Relaxed structures: P-3m1 CaO2H2(0001) on P-3m1 MgO2H2(0001)

3 cells of CaO2H2(0001) on 4 of MgO2H2(0001), with [01-10] along [11-20]; the film is strained by +0.8% and +0.8% in the plane and −0.5% along its normal. The learned potential PET-MAD placed the film on the substrate, for up to three pairs of terminations. DFT then relaxed up to 6 Å on each side of the interface, with the rest of the substrate held and the rest of the film rigid, and the same atoms of each slab alone.

The interface (12 Ca, 56 H, 16 Mg and 56 O atoms), relaxed in r2SCAN+rVV10:
140
Lattice="6.2395 0 0 -3.1197 5.4035 0 0 0 50.4" pbc="T T F"
H 1.571 0.891 6.689
H 4.691 0.891 6.689
H 0.011 3.593 6.689
H 3.131 3.593 6.689
O 1.565 0.896 7.643
O 4.685 0.896 7.643
O 0.005 3.598 7.643
O 3.125 3.598 7.643
Mg -1.555 2.698 8.667
Mg 1.565 2.698 8.667
Mg -3.115 5.399 8.667
Mg 0.005 5.399 8.667
O 0.007 1.796 9.713
O 3.126 1.796 9.713
O -1.553 4.498 9.713
O 1.567 4.498 9.713
H 0.002 1.798 10.672
H 3.122 1.798 10.672
H -1.558 4.5 10.672
H 1.562 4.5 10.672
H 1.56 0.901 11.293
H 4.68 0.901 11.293
H 0 3.602 11.293
H 3.12 3.602 11.293
O 1.56 0.901 12.258
O 4.68 0.901 12.258
O 0 3.602 12.258
O 3.12 3.602 12.258
Mg 0 0 13.296
Mg 3.12 0 13.296
Mg -1.56 2.702 13.296
Mg 1.56 2.702 13.296
O 0 1.801 14.334
O 3.12 1.801 14.334
O -1.56 4.503 14.334
O 1.56 4.503 14.334
H 0 1.801 15.298
H 3.12 1.801 15.298
H -1.56 4.503 15.298
H 1.56 4.503 15.298
H 1.56 0.901 15.867
H 4.68 0.901 15.867
H 0 3.602 15.867
H 3.12 3.602 15.867
O 1.56 0.901 16.832
O 4.68 0.901 16.832
O 0 3.602 16.832
O 3.12 3.602 16.832
Mg 0 0 17.87
Mg 3.12 0 17.87
Mg -1.56 2.702 17.87
Mg 1.56 2.702 17.87
O 0 1.801 18.907
O 3.12 1.801 18.907
O -1.56 4.503 18.907
O 1.56 4.503 18.907
H -0.021 1.831 19.867
H 3.1 1.771 19.867
H -1.559 4.503 19.868
H 1.596 4.508 19.867
H 1.512 0.915 20.496
H 4.676 0.904 20.465
H 0.036 3.636 20.496
H 3.13 3.557 20.496
O 4.68 0.901 21.426
O 1.551 0.904 21.456
O 0.007 3.609 21.456
O 3.122 3.593 21.456
Mg -0.004 0.007 22.474
Mg 3.127 0.001 22.474
Mg 1.56 2.702 22.521
Mg 4.676 2.695 22.474
O -0.019 1.815 23.526
O 3.117 1.778 23.526
O -1.56 4.503 23.533
O 1.581 4.513 23.526
H 3.08 1.568 24.462
H -0.185 1.95 24.462
H -1.559 4.506 24.491
H 1.781 4.59 24.462
H 0.757 0.774 25.353
H 3.627 2.969 25.354
H 0.293 4.35 25.353
O 0.568 0.849 26.295
O 3.653 2.764 26.295
O 0.452 4.477 26.295
Ca 4.677 0.896 27.318
Ca 1.558 2.697 27.402
Ca -1.562 4.498 27.539
O 2.635 0.924 28.554
O -0.516 2.651 28.554
O 2.555 4.517 28.554
H 2.739 0.982 29.51
H -0.517 2.528 29.51
H 2.449 4.574 29.51
H 0.59 0.862 30.069
H 3.63 2.771 30.069
H 0.456 4.447 30.069
O 0.519 0.893 31.03
O 3.639 2.694 31.03
O 0.519 4.496 31.03
Ca 4.679 0.893 32.165
Ca 1.559 2.695 32.165
Ca -1.561 4.496 32.165
O 2.598 0.893 33.3
O -0.522 2.694 33.3
O 2.598 4.495 33.3
H 2.599 0.89 34.267
H -0.521 2.692 34.267
H 2.599 4.493 34.267
H 0.522 0.894 34.767
H 3.642 2.695 34.767
H 0.522 4.496 34.767
O 0.519 0.893 35.734
O 3.639 2.694 35.734
O 0.519 4.496 35.734
Ca 4.679 0.893 36.869
Ca 1.559 2.695 36.869
Ca -1.561 4.496 36.869
O 2.598 0.893 38.004
O -0.522 2.694 38.004
O 2.598 4.495 38.004
H 2.603 0.89 38.966
H -0.517 2.692 38.966
H 2.603 4.493 38.966
H 0.537 0.896 39.538
H 3.657 2.697 39.538
H 0.537 4.498 39.538
O 0.538 0.903 40.499
O 3.658 2.704 40.499
O 0.538 4.505 40.499
Ca 4.699 0.903 41.636
Ca 1.579 2.704 41.636
Ca -1.54 4.505 41.636
O 2.617 0.903 42.758
O -0.503 2.705 42.758
O 2.617 4.506 42.758
H 2.624 0.895 43.716
H -0.496 2.696 43.716
H 2.624 4.497 43.716

The strained slab of P-3m1 CaO2H2(0001) alone (12 Ca, 24 H and 24 O atoms), relaxed in r2SCAN+rVV10:
60
Lattice="6.2395 0 0 -3.1197 5.4035 0 0 0 32" pbc="T T F"
H 0.52 0.895 6.808
H 3.639 2.696 6.808
H 0.52 4.497 6.808
O 0.517 0.896 7.767
O 3.636 2.697 7.767
O 0.517 4.498 7.767
Ca 4.677 0.896 8.891
Ca 1.557 2.697 8.89
Ca -1.563 4.498 8.89
O 2.597 0.896 10.024
O -0.523 2.697 10.024
O 2.597 4.499 10.024
H 2.596 0.894 10.988
H -0.524 2.695 10.988
H 2.596 4.496 10.988
H 0.521 0.892 11.551
H 3.64 2.693 11.551
H 0.52 4.494 11.551
O 0.522 0.893 12.514
O 3.642 2.694 12.514
O 0.522 4.495 12.514
Ca 4.681 0.893 13.649
Ca 1.562 2.694 13.649
Ca -1.558 4.495 13.649
O 2.6 0.892 14.784
O -0.52 2.694 14.784
O 2.6 4.495 14.784
H 2.601 0.89 15.752
H -0.519 2.691 15.752
H 2.601 4.493 15.752
H 0.524 0.893 16.251
H 3.644 2.695 16.251
H 0.524 4.496 16.251
O 0.522 0.893 17.218
O 3.642 2.694 17.218
O 0.522 4.495 17.218
Ca 4.681 0.893 18.353
Ca 1.562 2.694 18.353
Ca -1.558 4.495 18.353
O 2.6 0.892 19.488
O -0.52 2.694 19.488
O 2.6 4.495 19.488
H 2.605 0.89 20.45
H -0.515 2.691 20.45
H 2.605 4.492 20.45
H 0.539 0.896 21.022
H 3.659 2.697 21.022
H 0.539 4.498 21.022
O 0.541 0.903 21.983
O 3.66 2.704 21.983
O 0.541 4.505 21.983
Ca 4.701 0.903 23.12
Ca 1.581 2.704 23.12
Ca -1.538 4.505 23.12
O 2.619 0.903 24.243
O -0.501 2.704 24.243
O 2.619 4.506 24.243
H 2.626 0.895 25.201
H -0.494 2.696 25.201
H 2.626 4.497 25.201
